Relaxed surfaces of RhGa (Pm-3m)

Miller indices refer to the conventional cell with roughly a = 3.0 Å. A slab's termination, or an adsorbate's site, needn't be the most stable one. Unless it was free, the lattice is the bulk crystal's, which may come from another functional.

A (110) slab (4 Ga and 4 Rh atoms), relaxed in RPBE:
8
Lattice="3.0581 0 0 0 4.3248 0 0 0 20.8273" pbc="T T F"
Ga 1.529 2.162 7.037
Rh 0 0 7.283
Ga 1.529 0 9.322
Rh 0 2.162 9.391
Rh 0 0 11.436
Ga 1.529 2.162 11.506
Rh 0 2.162 13.544
Ga 1.529 0 13.79

A (110) slab with H added as an adsorbate (16 Ga, 1 H and 16 Rh atoms), relaxed in RPBE with the first 16 atoms held:
33
Lattice="6.1162 4.3248 0 -6.1162 4.3248 0 0 0 20.8273" pbc="T T F"
Ga -1.529 2.162 5.787
Ga 1.529 2.162 5.787
Ga -1.529 6.487 5.787
Ga 1.529 6.487 5.787
Rh 0 0 6.033
Rh -3.058 4.325 6.033
Rh 0 4.325 6.033
Rh 3.058 4.325 6.033
Rh -3.058 2.162 8.141
Rh 0 2.162 8.141
Rh 3.058 2.162 8.141
Ga -4.587 4.325 8.072
Ga -1.529 4.325 8.072
Ga 1.529 4.325 8.072
Ga 4.587 4.325 8.072
Rh 0 6.487 8.141
Rh 0 0.036 10.184
Rh -3.059 4.325 10.19
Rh 0 4.289 10.184
Rh 3.059 4.325 10.19
Ga -1.543 2.163 10.266
Ga 1.543 2.163 10.266
Ga -1.522 6.487 10.256
Ga 1.522 6.487 10.256
Rh -3.041 6.489 12.301
Rh 0 6.489 12.274
Rh 3.041 6.489 12.301
Rh 0 2.166 12.393
Ga -4.607 4.331 12.562
Ga -1.511 4.322 12.562
Ga 1.511 4.322 12.562
Ga 4.607 4.331 12.562
H 0 2.156 13.992

A (110) slab with H added as an adsorbate (16 Ga, 1 H and 16 Rh atoms), relaxed in RPBE with the first 16 atoms held:
33
Lattice="6.1162 4.3248 0 -6.1162 4.3248 0 0 0 20.8273" pbc="T T F"
Ga -1.529 2.162 5.787
Ga 1.529 2.162 5.787
Ga -1.529 6.487 5.787
Ga 1.529 6.487 5.787
Rh 0 0 6.033
Rh -3.058 4.325 6.033
Rh 0 4.325 6.033
Rh 3.058 4.325 6.033
Rh -3.058 2.162 8.141
Rh 0 2.162 8.141
Rh 3.058 2.162 8.141
Ga -4.587 4.325 8.072
Ga -1.529 4.325 8.072
Ga 1.529 4.325 8.072
Ga 4.587 4.325 8.072
Rh 0 6.487 8.141
Rh -0.005 0.004 10.189
Rh -3.053 4.329 10.189
Rh -0.003 4.317 10.191
Rh 3.061 4.317 10.191
Ga -1.515 2.161 10.262
Ga 1.529 2.159 10.257
Ga -1.543 6.485 10.262
Ga 1.529 6.487 10.251
Rh -3.022 2.16 12.289
Rh -0.036 6.485 12.289
Rh 0.07 2.152 12.358
Rh 2.988 2.152 12.358
Ga -4.587 4.256 12.497
Ga 1.529 4.39 12.493
Ga -1.527 4.32 12.609
Ga 4.586 4.32 12.609
H 1.529 2.213 13.441

A (110) slab with S added as an adsorbate (16 Ga, 16 Rh and 1 S atoms), relaxed in RPBE with the first 16 atoms held:
33
Lattice="6.1162 4.3248 0 -6.1162 4.3248 0 0 0 20.8273" pbc="T T F"
Ga -1.529 2.162 5.787
Ga 1.529 2.162 5.787
Ga -1.529 6.487 5.787
Ga 1.529 6.487 5.787
Rh 0 0 6.033
Rh -3.058 4.325 6.033
Rh 0 4.325 6.033
Rh 3.058 4.325 6.033
Rh -3.058 2.162 8.141
Rh 0 2.162 8.141
Rh 3.058 2.162 8.141
Ga -4.587 4.325 8.072
Ga -1.529 4.325 8.072
Ga 1.529 4.325 8.072
Ga 4.587 4.325 8.072
Rh 0 6.487 8.141
Ga 1.508 2.153 10.243
Rh -6.104 4.328 10.178
Rh -3.056 4.308 10.195
Rh -0.002 4.308 10.195
Rh 3.046 4.328 10.178
Ga 1.55 6.478 10.243
Ga -1.529 2.185 10.298
Ga -1.529 6.454 10.272
Rh 2.988 2.208 12.283
Rh 0.07 6.532 12.283
Rh -0.038 2.002 12.378
Ga 4.587 4.205 12.423
Rh 3.096 6.327 12.378
Ga -4.474 4.296 12.546
Ga 1.416 4.296 12.546
Ga -1.529 4.87 13.244
S -1.529 2.743 14.082

A (110) slab with S added as an adsorbate (16 Ga, 16 Rh and 1 S atoms), relaxed in RPBE with the first 16 atoms held:
33
Lattice="6.1162 4.3248 0 -6.1162 4.3248 0 0 0 20.8273" pbc="T T F"
Ga -1.529 2.162 5.787
Ga 1.529 2.162 5.787
Ga -1.529 6.487 5.787
Ga 1.529 6.487 5.787
Rh 0 0 6.033
Rh -3.058 4.325 6.033
Rh 0 4.325 6.033
Rh 3.058 4.325 6.033
Rh -3.058 2.162 8.141
Rh 0 2.162 8.141
Rh 3.058 2.162 8.141
Ga -4.587 4.325 8.072
Ga -1.529 4.325 8.072
Ga 1.529 4.325 8.072
Ga 4.587 4.325 8.072
Rh 0 6.487 8.141
Rh 0 0.024 10.244
Ga -1.526 2.169 10.243
Ga 1.526 2.169 10.243
Rh -3.072 4.323 10.192
Rh 0 4.312 10.209
Rh 3.072 4.323 10.192
Ga -1.518 6.488 10.241
Ga 1.518 6.488 10.241
Rh 0 2.251 12.327
Rh 0 6.414 12.29
Rh -3.062 6.475 12.255
Rh 3.062 6.475 12.255
Ga -4.515 4.265 12.519
Ga -1.531 4.324 12.54
Ga 1.531 4.324 12.54
Ga 4.515 4.265 12.519
S 0 0.62 14.15

A (110) slab (16 Ga and 16 Rh atoms), relaxed in RPBE with the first 16 atoms held:
32
Lattice="6.1162 4.3248 0 -6.1162 4.3248 0 0 0 20.8273" pbc="T T F"
Ga -1.529 2.162 5.787
Ga 1.529 2.162 5.787
Ga -1.529 6.487 5.787
Ga 1.529 6.487 5.787
Rh 0 0 6.033
Rh -3.058 4.325 6.033
Rh 0 4.325 6.033
Rh 3.058 4.325 6.033
Rh -3.058 2.162 8.141
Rh 0 2.162 8.141
Rh 3.058 2.162 8.141
Ga -4.587 4.325 8.072
Ga -1.529 4.325 8.072
Ga 1.529 4.325 8.072
Ga 4.587 4.325 8.072
Rh 0 6.487 8.141
Rh 0 0.01 10.188
Rh -3.058 4.336 10.187
Rh 0 4.336 10.187
Rh 3.058 4.335 10.188
Ga -1.529 2.174 10.259
Ga 1.528 2.174 10.26
Ga -1.529 6.498 10.258
Ga 1.53 6.498 10.26
Rh -3.058 2.186 12.297
Rh 0 2.186 12.297
Rh 3.059 2.181 12.294
Rh -0.001 6.505 12.294
Ga -4.586 4.348 12.555
Ga -1.529 4.349 12.57
Ga 1.528 4.348 12.555
Ga 4.587 4.347 12.556
